Relaxed structures: InAs/InAs0.25P0.75 on In0.625Al0.375As(110)

Each layer is strained to the substrate's lattice, and an alloy is one quasirandom cell.

Bulk InAs, strained in its (110) plane (InAs), relaxed in r2SCAN+rVV10:
{"group": "Imm2", "cell": {"a": 4.192, "b": 4.392, "c": 5.928}, "sites": [["As", "2b", 0, 0.5, 0.2456], ["In", "2a", 0, 0, 0.0044]]}

Bulk InAs0.25P0.75, strained in its (110) plane (4 As, 16 In and 12 P atoms), relaxed in r2SCAN+rVV10:
32
Lattice="8.3835 0 0 0 11.856 0 0 0 8.3967" pbc="T T T"
In 4.236 0.036 1.047
As 2.101 4.457 1.041
P 6.281 4.455 1.041
In 4.238 5.964 1.045
As 2.105 10.365 1.043
P 6.278 10.358 1.043
In 8.339 11.855 1.006
In 8.336 5.954 1.05
In 2.095 8.818 3.148
P 4.216 1.491 3.155
As 8.364 1.493 3.154
In 2.139 2.968 3.191
In 6.248 3.024 3.151
P 4.215 7.397 3.158
P 8.359 7.397 3.158
In 6.287 8.902 3.154
In 8.375 5.917 5.248
In 4.243 0.027 5.25
P 2.102 4.461 5.258
P 6.281 4.458 5.256
In 4.2 5.927 5.254
As 2.105 10.365 5.254
P 6.278 10.357 5.254
In 8.333 11.845 5.29
P 4.213 1.494 7.341
P 8.362 1.498 7.34
In 2.098 2.931 7.306
In 6.285 2.988 7.344
P 4.215 7.397 7.339
P 8.358 7.396 7.339
In 2.1 8.809 7.347
In 6.281 8.892 7.341

A superlattice of the two layers (40 As, 64 In and 24 P atoms), relaxed in r2SCAN:
128
Lattice="8.3835 0 0 0 11.856 0 0 0 34.3621" pbc="T T T"
In 0.001 0.054 1.069
In 4.19 0.051 1.054
As 2.094 4.424 1.079
As 6.289 4.428 1.095
In 0 5.971 1.066
In 4.192 5.965 1.075
As 2.094 10.361 1.098
As 6.289 10.362 1.077
As 0.002 1.466 3.28
As 4.19 1.465 3.269
In 2.096 3.007 3.283
In 6.287 3 3.289
As 0.002 7.398 3.271
As 4.19 7.398 3.274
In 2.096 8.941 3.295
In 6.287 8.936 3.28
In 0 0.038 5.477
In 4.192 0.04 5.473
As 2.096 4.434 5.479
As 6.287 4.433 5.482
In 0 5.968 5.471
In 4.192 5.968 5.473
As 2.096 10.362 5.491
As 6.287 10.36 5.48
As -0.001 1.469 7.672
As 4.193 1.468 7.672
In 2.096 3.002 7.675
In 6.287 3.003 7.678
As -0.001 7.395 7.672
As 4.193 7.395 7.673
In 2.096 8.927 7.679
In 6.287 8.93 7.677
In -0.001 0.037 9.867
In 4.193 0.039 9.871
As 2.096 4.435 9.87
As 6.287 4.433 9.876
In -0.001 5.966 9.871
In 4.193 5.967 9.87
As 2.096 10.362 9.87
As 6.287 10.359 9.876
As 0.001 1.472 12.057
As 4.191 1.47 12.068
In 2.096 3.006 12.066
In 6.288 3.002 12.072
As 0.001 7.396 12.069
As 4.191 7.397 12.065
In 2.096 8.932 12.063
In 6.287 8.929 12.074
In 4.196 0.042 14.266
In 8.38 0.045 14.251
As 2.095 4.43 14.267
As 6.289 4.429 14.271
In 4.196 5.964 14.259
In 8.38 5.969 14.268
As 2.095 10.366 14.253
As 6.289 10.362 14.271
As 8.369 1.469 16.449
As 4.206 7.398 16.449
In 2.099 8.918 16.436
As 4.206 1.465 16.471
In 2.098 2.991 16.462
In 6.286 3.03 16.491
As 8.369 7.399 16.467
In 6.284 8.959 16.488
P 6.279 4.448 18.615
As 2.103 4.454 18.628
In 8.335 5.936 18.65
In 4.238 5.952 18.636
P 6.276 10.345 18.633
As 2.107 10.354 18.611
In 8.337 11.825 18.601
In 4.238 0.011 18.659
P 4.218 1.483 20.747
As 8.364 1.482 20.733
In 6.25 3.013 20.724
P 4.217 7.384 20.745
P 8.358 7.383 20.748
In 2.095 8.796 20.713
In 6.288 8.884 20.737
In 2.14 2.95 20.768
In 4.242 0.013 22.835
P 2.102 4.445 22.835
P 6.282 4.445 22.833
In 4.199 5.913 22.838
In 8.376 5.903 22.834
As 2.105 10.35 22.82
P 6.278 10.344 22.833
In 8.333 11.833 22.869
P 4.212 1.481 24.923
P 8.362 1.483 24.922
In 2.097 2.919 24.886
In 6.285 2.974 24.922
P 4.214 7.385 24.921
P 8.36 7.385 24.921
In 2.101 8.8 24.923
In 6.281 8.88 24.92
In 4.235 0.024 27.026
As 2.101 4.442 27.02
P 6.281 4.443 27.014
In 8.337 5.941 27.027
In 4.237 5.951 27.024
P 6.278 10.347 27.016
As 2.105 10.351 27.023
In 8.34 11.843 26.988
P 4.217 1.478 29.132
As 8.363 1.476 29.142
In 6.249 3.012 29.124
P 4.216 7.386 29.137
P 8.358 7.385 29.134
In 2.094 8.806 29.132
In 6.288 8.891 29.125
In 2.139 2.952 29.17
In 4.239 0.01 31.225
P 6.28 4.448 31.228
P 2.103 4.451 31.231
In 4.196 5.917 31.235
In 8.378 5.903 31.222
P 6.277 10.341 31.226
As 2.106 10.35 31.241
In 8.335 11.826 31.281
P 4.199 1.486 33.305
P 8.376 1.488 33.326
In 2.097 2.93 33.279
In 6.286 2.948 33.293
P 4.201 7.382 33.325
P 8.373 7.383 33.308
In 2.098 8.81 33.346
In 6.284 8.849 33.294
